Relaxed structures: Cmcm SrSn(010) on Fm-3m InTe(111)

3 cells of SrSn(010) on 4 of InTe(111), with [001] along [10-1]; the film is strained by −0.2% and −2.6% in the plane and +0.9% along its normal. The learned potential PET-MAD placed the film on the substrate, for up to three pairs of terminations. DFT then relaxed up to 6 Å on each side of the interface, with the rest of the substrate held and the rest of the film rigid, and the same atoms of each slab alone.

The interface (16 In, 12 Sn, 12 Sr and 16 Te atoms), relaxed in r2SCAN+rVV10:
56
Lattice="4.3823 0 0 0 15.1806 0 0 0 38.4" pbc="T T F"
In 0.006 2.531 6.818
In 2.197 6.326 6.818
In 0.006 10.121 6.818
In 2.197 13.917 6.818
Te 2.192 1.264 8.763
Te 0.001 5.059 8.763
Te 2.192 8.855 8.763
Te 0.001 12.65 8.763
In 2.193 3.793 10.564
In 0.002 7.588 10.564
In 2.193 11.383 10.564
In 0.002 15.178 10.564
Te 0 2.53 12.389
Te 2.191 6.325 12.389
Te 0 10.12 12.389
Te 2.191 13.916 12.389
In 2.191 1.265 14.178
In 0 5.06 14.178
In 2.191 8.855 14.178
In 0 12.65 14.178
Te 2.192 3.776 15.893
Te 0 7.611 15.918
Te 2.193 11.431 15.913
Te 0.001 15.143 15.909
In 0.005 2.456 17.76
In 2.191 6.383 17.813
In 0.004 10.155 17.781
In 2.197 13.864 17.887
Te 0 5.03 19.216
Te 2.197 1.183 19.407
Te 2.196 8.917 19.417
Te 0.006 12.668 19.472
Sr 0.008 0.042 21.87
Sr 0.008 10.123 21.88
Sr 0.01 5.097 22.393
Sn 2.199 12.673 23.005
Sn 2.201 2.543 23.145
Sn 2.201 7.64 23.16
Sn 0.008 12.678 24.936
Sn 0.01 2.558 25.051
Sn 0.009 7.611 25.062
Sr 2.2 10.181 25.521
Sr 2.2 15.176 25.519
Sr 2.2 5.085 25.665
Sr 0.009 2.556 28.409
Sr 0.009 7.616 28.409
Sr 0.009 12.676 28.409
Sn 2.202 0.025 29.133
Sn 2.202 5.085 29.133
Sn 2.202 10.145 29.133
Sn 0.01 0.026 31.105
Sn 0.01 5.086 31.105
Sn 0.01 10.146 31.105
Sr 2.203 2.558 31.634
Sr 2.203 7.619 31.634
Sr 2.203 12.679 31.634

The strained slab of Cmcm SrSn(010) alone (12 Sn and 12 Sr atoms), relaxed in r2SCAN+rVV10:
24
Lattice="4.3823 0 0 0 15.1806 0 0 0 22.4" pbc="T T F"
Sr 0.016 0.025 6.551
Sr 0.016 5.085 6.551
Sr 0.016 10.145 6.551
Sn 2.207 2.555 7.12
Sn 2.207 7.615 7.12
Sn 2.207 12.675 7.12
Sn 0.016 2.554 9.088
Sn 0.016 7.614 9.088
Sn 0.016 12.674 9.088
Sr 2.207 0.024 9.832
Sr 2.207 5.084 9.832
Sr 2.207 10.144 9.832
Sr 0.015 2.553 12.557
Sr 0.015 7.613 12.557
Sr 0.015 12.673 12.557
Sn 2.208 0.022 13.28
Sn 2.208 5.082 13.28
Sn 2.208 10.142 13.28
Sn 0.016 0.023 15.252
Sn 0.016 5.083 15.252
Sn 0.016 10.143 15.252
Sr 2.208 2.555 15.781
Sr 2.208 7.616 15.781
Sr 2.208 12.676 15.781

The interface (16 In, 12 Sn, 12 Sr and 16 Te atoms), relaxed in r2SCAN+rVV10:
56
Lattice="4.3823 0 0 0 15.1806 0 0 0 38.4" pbc="T T F"
Te 2.189 1.25 6.92
Te 4.38 5.045 6.92
Te 2.189 8.841 6.92
Te 4.38 12.636 6.92
In 2.191 3.779 8.301
In 0 7.574 8.301
In 2.191 11.369 8.301
In 0 15.164 8.301
Te 4.381 2.534 10.397
Te 2.189 6.329 10.397
Te 4.381 10.124 10.397
Te 2.189 13.919 10.397
In 2.191 1.265 12.062
In 0 5.06 12.062
In 2.191 8.855 12.062
In 0 12.65 12.062
Te 0 0 13.851
Te 2.191 3.795 13.851
Te 0 7.59 13.851
Te 2.191 11.386 13.851
In 2.183 6.342 15.616
In 0.006 2.497 15.7
In 0.009 10.123 15.658
In 2.196 13.91 15.658
Te 0.018 12.584 17.523
Te 4.372 5.133 17.587
Te 2.202 8.864 17.594
Te 2.197 1.182 17.739
In 2.157 3.827 19.182
In 0.03 7.595 19.347
In 2.205 11.399 19.338
In 0.027 15.026 19.4
Sr 2.326 8.756 22.018
Sr 2.333 13.828 22.09
Sr 2.368 3.698 22.443
Sn 0.141 11.283 22.952
Sn 0.163 1.145 23.087
Sn 0.161 6.254 23.077
Sn 2.336 11.281 24.892
Sn 2.354 1.155 25.005
Sn 2.352 6.236 24.999
Sr 0.152 8.782 25.532
Sr 0.153 13.781 25.542
Sr 0.162 3.699 25.649
Sr 2.348 1.162 28.377
Sr 2.348 6.223 28.377
Sr 2.348 11.283 28.377
Sn 0.159 3.692 29.101
Sn 0.159 8.752 29.101
Sn 0.159 13.812 29.101
Sn 2.349 3.693 31.073
Sn 2.349 8.753 31.073
Sn 2.349 13.813 31.073
Sr 0.159 1.165 31.602
Sr 0.159 6.225 31.602
Sr 0.159 11.285 31.602
